Relaxed point defects in BaMg5Hg2 (Immm)

Each is one defect in a periodic cell, named by the atoms that it adds and removes. Nearby atoms may have rearranged, and its site needn't be the most stable one. Unless it was free, the lattice is the bulk crystal's, which may come from another functional.

One interstitial H atom (Ba2HHg4Mg10), relaxed in r2SCAN with the lattice free:
17
Lattice="4.5076 0 11.2667 6.7614 -4.1706 16.9001 8.9698 0 0.0185" pbc="T T T"
Hg 2.223 -0.073 2.743
Hg 6.732 -0.124 2.834
Mg 4.487 -1.627 7.321
Mg 8.966 -1.644 7.386
Hg 11.198 -0.124 8.326
Hg 6.738 -0.073 8.398
Mg 11.223 -2.709 12.939
Mg 6.739 -2.675 12.985
Mg 13.472 -1.644 15.041
Mg 8.982 -1.627 15.087
Ba 15.646 -4.147 16.842
H 13.473 -2.404 16.847
Ba 11.3 -4.147 16.851
Mg 11.237 -2.675 20.69
Mg 15.723 -2.709 20.754
Mg 9.09 -4.146 22.433
Mg 13.393 -4.146 22.508
